Relaxed structures from a DFT study of gaseous SiCl3(SH); name: trichloro(sulfanyl)silane

They can include metastable forms and fragments. An ion may have rearranged or come apart. Learned potentials proposed many of the starting structures.

The neutral form of SiCl3(SH) (3 Cl, 1 H, 1 S and 1 Si atoms, singlet), relaxed in ωB97X-D3(BJ):
6
pbc="F F F"
Si 0.287 -0.131 -0.276
Cl 0.903 -1.905 -1.027
Cl -0.35 1.064 -1.787
Cl 1.848 0.811 0.612
S -1.249 -0.565 1.084
H -1.438 0.727 1.394

The cation of SiCl3(SH) (3 Cl, 1 H, 1 S and 1 Si atoms, charge +1, doublet), relaxed in ωB97X-D3(BJ):
6
pbc="F F F"
Si 0.553 -0.052 -0.248
Cl 1.564 -1.735 -0.485
Cl -0.127 0.781 -1.917
Cl 1.281 1.202 1.106
S -1.381 -0.723 0.727
H -1.889 0.527 0.818

The anion of SiCl3(SH) (3 Cl, 1 H, 1 S and 1 Si atoms, charge -1, doublet), relaxed in ωB97X-D3(BJ):
6
pbc="F F F"
Si 0.363 -0.194 -0.522
Cl 1.139 -2.295 -0.387
Cl -0.548 1.716 -1.364
Cl 1.974 0.743 0.482
S -1.181 -0.59 0.945
H -1.745 0.619 0.846
